Relaxed structures from a DFT study of interstitial Ni at the As core of the 90° Shockley partial in GaAs (F-43m)

They can include metastable forms and reference structures, such as a clean host or a free molecule. Learned potentials proposed many of the starting structures, and made any amorphous part.

The defect in the dipole's cell (As288Ga288Ni, charge +1, net moment 1 μB), relaxed in r2SCAN:
577
Lattice="19.6274 -19.6999 0.0151 21.968 19.6999 -0.0305 0 0 16.0337" pbc="T T T"
Ga 22.728 -15.993 0.01
As 15.689 -13.53 0.012
As 22.629 -13.538 0.006
Ga 18.01 -12.708 0.012
As 10.983 -10.253 0.02
As 17.974 -10.249 0.008
Ga 20.293 -9.433 0.006
As 20.326 -6.975 0.006
As 27.203 -6.991 0.001
Ga 22.642 -6.153 0.003
Ga 29.506 -6.202 0.021
Ga 8.598 -6.122 0.015
Ga 15.704 -6.142 0.001
As 8.507 -3.662 0.016
As 15.828 -3.685 -0.003
As 22.76 -3.693 0.002
As 29.562 -3.746 0.015
Ga 3.812 -2.869 0.011
Ga 18.187 -2.87 0.002
Ga 25.08 -2.865 -0.005
As 18.523 -0.425 0.002
Ga 1.112 0.419 0.015
As 35.446 2.828 0
As 21.134 2.871 -0.004
As 14.353 3.001 -0.007
Ga 23.465 3.708 -0.007
Ga 37.76 3.712 -0.015
Ga 16.639 3.753 -0.002
As 30.598 6.106 0.022
As 16.706 6.187 0.006
As 23.576 6.162 -0.003
Ga 19 6.993 -0.002
Ga 25.906 6.975 0.002
Ga 32.94 6.958 -0.006
As 12.134 9.412 -0.011
As 19.022 9.44 0.003
As 25.948 9.436 -0.004
Ga 14.43 10.207 0.028
Ga 21.32 10.266 -0.007
Ga 28.274 10.26 0.008
As 21.281 12.721 -0.01
As 28.248 12.725 -0.008
Ga 16.688 13.465 -0.009
Ga 23.584 13.543 -0.014
As 23.475 15.999 -0.024
Ga 18.85 16.8 -0.021
As 3.458 -0.417 0.069
Ga 7.902 0.411 0.063
Ga 30.582 3.621 0.074
As 14.404 12.645 0.07
Ga 31.872 -3.014 0.217
Ga 13.892 0.619 0.258
As 32.432 -0.624 0.725
Ga 11.632 0.614 1.317
As 34.726 -0.615 1.742
Ga 12.178 -6.057 1.944
As 12.238 -3.572 1.857
As 28.787 -0.477 1.948
Ga 24.32 0.426 1.932
As 10.968 2.933 1.899
Ga 8.705 7.012 1.948
As 16.987 -16.816 2.008
Ga 19.291 -15.983 2.013
As 19.179 -13.532 2.011
As 26.048 -13.505 1.989
Ga 14.473 -12.744 2.014
Ga 21.482 -12.712 2.008
As 14.469 -10.262 2.008
As 21.444 -10.258 2.007
As 28.309 -10.258 1.991
Ga 30.617 -9.508 2.003
Ga 9.817 -9.393 2.028
Ga 16.805 -9.434 2.013
Ga 23.745 -9.433 2.007
As 30.607 -7.081 2.01
As 16.842 -6.965 2.018
As 23.771 -6.981 2.006
As 9.829 -6.901 2.015
Ga 19.179 -6.154 2.012
Ga 26.075 -6.175 2.002
As 5.025 -3.672 2.024
As 19.303 -3.693 2.017
As 26.165 -3.719 1.999
Ga 35.105 -3.035 2.009
Ga 21.64 -2.859 2.002
Ga 28.469 -2.935 2.014
Ga 14.678 -2.817 1.98
As 21.964 -0.411 1.984
Ga 17.488 0.42 2.027
Ga 39.277 0.433 1.968
As 4.242 2.872 1.998
As 17.709 2.874 2.003
As 24.631 2.873 1.985
Ga 34.154 3.575 2.005
Ga 20.013 3.703 2.001
Ga 27.005 3.67 1.993
Ga 6.494 3.757 1.961
Ga 13.211 3.823 1.974
As 27.088 6.139 1.997
As 34.1 6.075 1.992
As 13.269 6.24 2.004
As 20.123 6.156 2.002
Ga 29.438 6.945 2.038
Ga 15.573 6.987 2.011
Ga 22.43 6.989 2
As 15.581 9.422 2.027
As 22.471 9.446 2
As 29.462 9.432 2.012
Ga 17.871 10.242 2.008
Ga 24.786 10.27 1.999
As 17.832 12.69 2.007
As 24.761 12.731 1.994
Ga 20.117 13.525 1.996
Ga 27.079 13.566 1.999
As 20.006 15.979 1.983
Ga 22.287 16.815 1.979
As 21.967 19.273 1.981
Ga 32.891 -6.3 2.117
Ga 7.345 -2.802 2.061
As 15.192 -0.402 2.063
Ga 4.645 0.426 2.061
As 31.704 2.773 2.129
As 32.853 -3.869 2.242
As 7.031 -0.347 2.2
Ga 31.031 0.398 2.453
As 11.755 -0.365 3.651
Ga 11.181 -2.76 3.915
As 38.079 -0.428 3.913
Ga 27.641 0.403 3.901
Ga 35.694 0.417 3.88
Ga 9.859 3.806 3.93
As 9.847 6.235 3.946
As 20.446 -16.823 4.014
Ga 22.734 -15.99 4.017
As 15.686 -13.541 4.009
As 22.623 -13.542 4.013
Ga 18.008 -12.717 4.011
Ga 24.913 -12.72 4.008
As 10.984 -10.262 4.024
As 17.977 -10.258 4.011
As 24.868 -10.275 4.008
Ga 27.163 -9.478 3.999
Ga 13.308 -9.39 4.004
Ga 20.295 -9.44 4.01
As 20.329 -6.983 4.01
As 27.16 -7.045 4.006
As 13.326 -6.9 3.983
Ga 29.468 -6.335 4.013
Ga 22.642 -6.155 4.007
Ga 15.682 -6.112 4.02
Ga 8.673 -6.01 4.025
As 29.46 -3.92 4.002
As 36.237 -3.766 4.032
As 22.758 -3.699 4.003
As 15.776 -3.644 4.03
As 8.697 -3.501 4.029
Ga 3.787 -2.882 4.017
Ga 18.158 -2.851 4.017
Ga 25.072 -2.878 3.999
As 3.451 -0.426 4.016
As 25.341 -0.424 3.972
Ga 1.13 0.424 3.993
Ga 20.862 0.422 4.018
As 28.144 2.827 4.018
As 14.286 2.877 3.961
As 21.144 2.872 4
As 35.418 2.86 3.993
As 7.577 2.994 3.988
Ga 16.581 3.691 4.003
Ga 23.475 3.703 3.99
Ga 37.759 3.701 3.975
As 16.679 6.143 4.013
As 23.589 6.164 3.998
Ga 32.941 6.945 4.007
Ga 12.138 7.02 4.006
Ga 18.978 6.965 4.005
Ga 25.919 6.987 3.996
As 12.13 9.446 4.012
As 19.011 9.417 4.007
As 25.969 9.457 3.999
Ga 14.439 10.198 4.04
Ga 21.309 10.252 4.004
Ga 28.3 10.299 4.008
As 21.272 12.708 4
As 28.306 12.784 3.997
Ga 16.688 13.483 4.019
Ga 23.574 13.531 3.995
As 23.458 15.986 3.985
Ga 18.851 16.819 3.98
As 18.51 -0.407 4.069
Ga 14.055 0.409 4.053
Ga 30.566 3.615 4.124
As 30.593 6.1 4.076
As 14.422 12.626 4.081
Ga 31.668 -3.041 4.246
Ga 8.061 0.608 4.274
As 31.151 -0.637 4.772
Ga 10.316 0.605 5.34
As 28.845 -0.627 5.759
As 34.776 -0.48 5.928
Ga 39.253 0.421 5.926
As 10.943 2.926 5.911
As 16.971 -16.823 6.009
Ga 19.281 -15.993 6.015
As 19.168 -13.539 6.019
As 26.047 -13.503 6.025
Ga 14.525 -12.699 6.013
Ga 21.474 -12.721 6.019
As 21.435 -10.266 6.017
As 28.311 -10.258 6.004
As 14.493 -10.231 6.004
Ga 30.612 -9.482 6.032
Ga 9.821 -9.397 6.027
Ga 16.823 -9.422 6.013
Ga 23.736 -9.444 6.01
As 30.604 -7.052 6.041
As 16.857 -6.962 6.009
As 23.756 -6.995 6.013
As 9.829 -6.905 6.026
Ga 19.19 -6.152 6.012
Ga 26.06 -6.205 6.012
Ga 12.176 -6.057 6.006
As 26.124 -3.759 6.012
As 5.002 -3.702 6.014
As 19.313 -3.696 6.009
As 12.228 -3.568 6.004
Ga 28.423 -3.03 5.987
Ga 21.648 -2.866 6.009
Ga 35.078 -2.943 6.019
Ga 7.311 -2.824 6.013
As 21.972 -0.419 6.014
Ga 4.479 0.424 6.047
Ga 24.292 0.434 5.994
As 4.237 2.881 6.009
As 17.693 2.867 6.012
As 24.601 2.878 6.002
Ga 13.232 3.721 5.973
Ga 20.011 3.69 6.004
Ga 26.955 3.685 5.988
Ga 34.247 3.699 6.039
Ga 6.501 3.759 6.018
As 20.117 6.149 6.008
As 27.052 6.148 6.015
As 13.256 6.167 5.994
As 34.173 6.16 6.002
Ga 8.71 7.005 5.966
Ga 15.554 6.964 6.019
Ga 22.428 6.977 6.002
Ga 29.381 6.971 6.037
As 15.574 9.404 6.04
As 22.469 9.435 6.006
As 29.456 9.448 6.021
Ga 17.869 10.224 6.012
Ga 24.784 10.256 6.003
As 17.839 12.669 6.011
As 24.753 12.716 5.998
Ga 20.117 13.53 6.001
Ga 27.069 13.541 5.997
As 20.007 15.988 5.989
Ga 22.289 16.825 5.988
As 21.98 19.284 5.962
Ga 32.898 -6.286 6.095
Ga 14.639 -2.787 6.056
As 6.767 -0.409 6.096
Ga 17.325 0.424 6.069
As 31.916 2.828 6.139
As 32.864 -3.852 6.178
As 14.929 -0.336 6.196
Ga 32.549 0.443 6.465
As 10.194 -0.394 7.657
Ga 10.822 -2.787 7.915
As 25.486 -0.43 7.937
Ga 27.874 0.404 7.888
Ga 35.933 0.391 7.881
Ga 9.873 3.775 7.93
As 20.438 -16.824 8.023
Ga 22.728 -15.992 8.025
As 15.692 -13.527 8.024
As 22.628 -13.537 8.023
Ga 18.011 -12.706 8.026
Ga 24.909 -12.678 8.017
As 10.998 -10.237 8.033
As 17.976 -10.247 8.023
As 24.881 -10.236 8.017
Ga 13.329 -9.406 8.013
Ga 20.294 -9.433 8.022
Ga 27.185 -9.437 8.007
As 20.325 -6.975 8.022
As 27.202 -6.99 8.018
As 13.361 -6.935 7.99
Ga 22.641 -6.155 8.019
Ga 29.505 -6.199 8.037
Ga 8.599 -6.123 8.032
Ga 15.709 -6.137 8.017
As 36.227 -3.792 8.007
As 8.507 -3.663 8.033
As 15.83 -3.681 8.013
As 22.757 -3.695 8.017
As 29.561 -3.742 8.032
Ga 3.813 -2.869 8.028
Ga 18.189 -2.868 8.018
Ga 25.075 -2.87 8.011
As 18.524 -0.423 8.018
As 38.23 -0.436 7.964
Ga 1.112 0.419 8.031
Ga 20.846 0.424 8.001
As 28.159 2.837 7.961
As 35.469 2.829 8.011
As 7.629 2.884 8
As 21.137 2.871 8.013
As 14.353 3.001 8.01
Ga 30.555 3.58 8.047
Ga 23.469 3.706 8.012
Ga 37.775 3.716 7.997
Ga 16.639 3.753 8.015
As 30.643 6.135 8.011
As 9.841 6.207 7.965
As 16.707 6.187 8.023
As 23.569 6.161 8.013
Ga 12.139 6.983 7.996
Ga 19 6.993 8.014
Ga 25.893 6.976 8.019
Ga 32.973 6.979 8.007
As 12.134 9.412 8.006
As 19.022 9.439 8.019
As 25.947 9.436 8.014
Ga 14.43 10.208 8.044
Ga 21.32 10.265 8.01
Ga 28.276 10.254 8.028
As 21.281 12.721 8.006
As 28.249 12.721 8.011
Ga 16.688 13.467 8.009
Ga 23.584 13.542 8.003
As 23.475 15.999 7.993
Ga 18.85 16.799 7.996
As 3.458 -0.417 8.085
Ga 7.902 0.411 8.081
As 14.404 12.647 8.087
Ga 31.869 -3.006 8.239
Ga 13.892 0.618 8.274
As 32.421 -0.612 8.753
Ga 11.632 0.613 9.335
As 34.721 -0.611 9.759
As 12.239 -3.57 9.873
Ga 24.318 0.427 9.949
As 10.968 2.933 9.916
As 16.993 -16.814 10.024
Ga 19.295 -15.982 10.029
As 19.178 -13.531 10.027
As 26.047 -13.505 10.006
Ga 14.485 -12.738 10.031
Ga 21.481 -12.712 10.025
As 14.478 -10.255 10.025
As 21.443 -10.258 10.023
As 28.308 -10.258 10.008
Ga 30.616 -9.507 10.02
Ga 9.834 -9.391 10.045
Ga 16.81 -9.43 10.03
Ga 23.744 -9.433 10.024
As 30.606 -7.08 10.027
As 16.845 -6.962 10.035
As 23.769 -6.982 10.023
As 9.832 -6.899 10.032
Ga 19.181 -6.152 10.029
Ga 26.073 -6.177 10.019
Ga 12.181 -6.054 9.961
As 5.025 -3.673 10.041
As 19.304 -3.691 10.034
As 26.16 -3.721 10.016
Ga 35.103 -3.031 10.026
Ga 21.64 -2.859 10.019
Ga 28.463 -2.936 10.031
Ga 14.679 -2.815 9.997
As 28.765 -0.476 9.965
As 21.963 -0.41 10
Ga 17.49 0.421 10.044
Ga 39.279 0.434 9.985
As 4.241 2.873 10.015
As 17.712 2.874 10.021
As 24.641 2.873 10.002
Ga 34.202 3.582 10.02
Ga 20.017 3.702 10.019
Ga 27.024 3.669 10.01
Ga 6.493 3.757 9.978
Ga 13.211 3.823 9.991
As 27.072 6.142 10.013
As 34.116 6.081 10.008
As 13.269 6.239 10.021
As 20.121 6.156 10.019
Ga 8.704 7.012 9.965
Ga 15.574 6.987 10.028
Ga 22.427 6.988 10.018
As 15.581 9.421 10.043
As 22.47 9.446 10.017
As 29.476 9.433 10.034
Ga 17.871 10.242 10.025
Ga 24.785 10.27 10.016
As 17.832 12.689 10.024
As 24.761 12.731 10.011
Ga 20.117 13.524 10.012
Ga 27.079 13.565 10.016
As 20.007 15.978 10
Ga 22.287 16.816 9.995
As 21.968 19.273 9.997
Ga 32.89 -6.299 10.134
Ga 7.345 -2.802 10.078
As 15.193 -0.401 10.08
Ga 4.645 0.427 10.078
As 31.787 2.733 10.113
Ni 30.699 4.847 10.069
Ga 29.41 6.962 10.05
As 7.031 -0.347 10.217
As 32.851 -3.867 10.261
Ga 31.002 0.394 10.489
As 11.756 -0.366 11.669
Ga 11.181 -2.76 11.932
As 38.083 -0.428 11.928
Ga 27.622 0.392 11.927
Ga 35.7 0.416 11.896
Ga 9.859 3.806 11.947
As 20.445 -16.823 12.033
Ga 22.734 -15.991 12.035
As 15.689 -13.539 12.03
As 22.622 -13.542 12.03
Ga 18.009 -12.715 12.03
Ga 24.912 -12.72 12.025
As 10.998 -10.251 12.044
As 17.978 -10.257 12.03
As 24.868 -10.275 12.026
Ga 27.162 -9.479 12.017
Ga 13.319 -9.381 12.021
Ga 20.295 -9.44 12.028
As 20.328 -6.983 12.027
As 27.158 -7.046 12.024
As 13.33 -6.894 12
Ga 29.467 -6.335 12.03
Ga 22.64 -6.157 12.025
Ga 15.686 -6.108 12.037
Ga 8.673 -6.011 12.043
As 29.456 -3.92 12.02
As 36.238 -3.766 12.048
As 22.753 -3.702 12.021
As 15.778 -3.641 12.047
As 8.697 -3.502 12.046
Ga 3.787 -2.882 12.034
Ga 25.066 -2.883 12.017
Ga 18.159 -2.849 12.034
As 3.451 -0.425 12.033
As 25.326 -0.432 11.992
Ga 1.131 0.424 12.01
Ga 20.863 0.423 12.036
As 28.136 2.807 12.045
As 14.286 2.877 11.978
As 21.149 2.872 12.018
As 35.441 2.86 12.015
As 7.576 2.994 12.005
Ga 16.582 3.691 12.02
Ga 23.483 3.701 12.007
Ga 37.774 3.704 11.996
As 16.679 6.143 12.03
As 9.847 6.235 11.962
As 23.583 6.163 12.016
Ga 12.137 7.02 12.022
Ga 18.979 6.965 12.023
Ga 25.909 6.988 12.011
Ga 32.974 6.959 12.03
As 12.129 9.446 12.028
As 19.011 9.416 12.024
As 25.968 9.457 12.016
Ga 21.308 10.252 12.021
Ga 28.301 10.296 12.026
As 21.272 12.707 12.016
As 28.306 12.782 12.014
Ga 16.689 13.484 12.035
Ga 23.574 13.531 12.012
As 23.458 15.986 12.002
Ga 18.853 16.819 11.996
As 18.511 -0.405 12.087
Ga 14.056 0.409 12.07
As 30.641 6.106 12.131
Ga 14.439 10.197 12.056
As 14.422 12.625 12.096
Ga 30.561 3.566 12.16
Ga 31.664 -3.044 12.266
Ga 8.061 0.608 12.291
As 31.137 -0.642 12.802
Ga 10.316 0.605 13.357
As 28.835 -0.631 13.786
As 34.778 -0.481 13.941
Ga 39.254 0.421 13.944
As 10.943 2.926 13.928
As 16.971 -16.823 14.035
Ga 19.281 -15.993 14.037
As 19.167 -13.539 14.038
As 26.047 -13.503 14.042
Ga 14.526 -12.699 14.038
Ga 21.474 -12.721 14.037
As 21.435 -10.267 14.035
As 28.311 -10.259 14.021
As 14.493 -10.232 14.023
Ga 30.611 -9.482 14.049
Ga 9.821 -9.398 14.045
Ga 16.823 -9.422 14.032
Ga 23.735 -9.445 14.028
As 16.857 -6.962 14.027
As 23.755 -6.996 14.031
As 9.829 -6.906 14.044
Ga 19.189 -6.152 14.03
Ga 26.059 -6.207 14.03
Ga 12.175 -6.058 14.024
As 26.121 -3.762 14.03
As 5.002 -3.701 14.03
As 19.312 -3.696 14.027
As 12.228 -3.568 14.021
Ga 28.419 -3.034 14.007
Ga 21.647 -2.866 14.027
Ga 35.08 -2.944 14.035
Ga 7.311 -2.824 14.03
As 21.972 -0.419 14.034
Ga 24.291 0.435 14.016
As 4.237 2.881 14.027
As 17.693 2.867 14.028
As 24.606 2.878 14.024
Ga 13.232 3.721 13.989
Ga 20.012 3.69 14.02
Ga 26.963 3.683 14.017
Ga 34.247 3.697 14.045
Ga 6.501 3.759 14.035
As 20.118 6.149 14.026
As 27.052 6.147 14.023
As 13.256 6.167 14.01
As 34.175 6.158 14.032
Ga 8.71 7.004 13.983
Ga 15.554 6.963 14.036
Ga 22.429 6.977 14.021
As 22.468 9.435 14.022
As 29.457 9.446 14.036
Ga 17.868 10.224 14.029
Ga 24.783 10.256 14.02
As 17.839 12.669 14.027
As 24.752 12.716 14.015
Ga 20.117 13.53 14.018
Ga 27.069 13.543 14.012
As 20.007 15.988 14.005
Ga 22.289 16.825 14.005
As 21.98 19.285 13.979
As 30.604 -7.053 14.057
Ga 32.9 -6.29 14.111
Ga 14.639 -2.787 14.074
As 6.766 -0.409 14.113
Ga 4.479 0.424 14.064
Ga 17.325 0.424 14.086
Ga 29.379 6.968 14.074
As 15.574 9.404 14.056
As 32.868 -3.857 14.192
As 14.93 -0.336 14.214
As 31.916 2.828 14.159
Ga 32.551 0.443 14.476
As 10.194 -0.394 15.673
Ga 10.822 -2.786 15.932
Ga 27.889 0.414 15.916
Ga 35.931 0.391 15.897
Ga 9.873 3.775 15.946
As 20.439 -16.825 16.042
Ga 24.909 -12.678 16.034
As 24.882 -10.236 16.034
Ga 13.318 -9.418 16.03
Ga 27.185 -9.438 16.025
As 13.355 -6.944 16.008
As 36.228 -3.793 16.022
As 25.496 -0.423 15.956
As 38.229 -0.436 15.98
Ga 20.845 0.424 16.019
As 7.629 2.884 16.016
As 28.18 2.854 15.996
As 9.841 6.207 15.982
Ga 12.139 6.982 16.012
